Computed properties of BeZn2PbTe4 (P-42m)

This crystal was modelled from BeZn3Te4 (P-43m; itself a constructed crystal) by replacing 33.3% of the Zn by Mg in an ordered pattern, then replacing Mg by Pb.

Our DFT code relaxed the cell in r2SCAN, with our DFT code's soft PAW datasets, plane waves to 500 eV, Gaussian smearing of 0.1 eV. A copy was also relaxed with the hybrid HSE06 (VASP), PBEsol (our DFT code) and r2SCAN+SOC (our DFT code).

Computing times, on virtual CPUs of a shared AMD EPYC server
Method | k-points | One run
r2SCAN (our DFT code) | 7×6×6 | 1.8 min on 1 CPU
PBEsol (our DFT code) | 7×6×6 | 75 s on 1 CPU
r2SCAN+SOC (our DFT code) | 7×6×6 | 3.9 min on 2 CPUs
TM (VASP) | 7×6×6 | not given
HSE06 (VASP) | 3×3×3 | not given
One run is the wall time to compute the 8-atom cell from scratch, at fixed geometry with those k-points, plus any analysis of its bands, orbitals and charges, which differs between methods. Semilocal runs correct the energies, forces and stresses of HSE06 (VASP) for a coarse k-mesh, and a single run's time leaves them out.

A machine-learned potential finds that this structure, once disturbed, distorts and gains at least 21 meV per atom. The HSE06 k-mesh is coarse, which can put its gap about 0.05 eV off. The density of states is a broadened average over interpolated bands, and can be 20% or more from the value at the Fermi level itself.

Band gap (eV): r2SCAN gives 0.22, HSE06 gives 0.52, PBEsol gives 0.00, r2SCAN+SOC gives 0.10
Formation energy (eV/atom): r2SCAN gives −0.334, HSE06 gives −0.361, PBEsol gives −0.192, r2SCAN+SOC gives −0.310
Volume per atom (Å³): r2SCAN gives 31.24, HSE06 gives 31.31, PBEsol gives 30.32, r2SCAN+SOC gives 31.20
Density of states at E_F (states/eV per atom): PBEsol gives 0.07
Highest phonon at Γ (cm⁻¹): r2SCAN gives 358, PBEsol gives 378

At 0 K, r2SCAN finds no imaginary vibration at the zone centre, though PBEsol finds it unstable against strain.

The crystal is tetragonal (P-42m). Its primitive cell in fractional coordinates:
a, b, c = 6.088, 6.407, 6.407 Å; α, β, γ = 90°, 90°, 90°
Be 0 0 0
Pb 0 0.5 0.5
Zn 0.5 0 0.5
Zn 0.5 0.5 0
Te 0.2609 0.2148 0.2148
Te 0.2609 0.7852 0.7852
Te 0.7391 0.7852 0.2148
Te 0.7391 0.2148 0.7852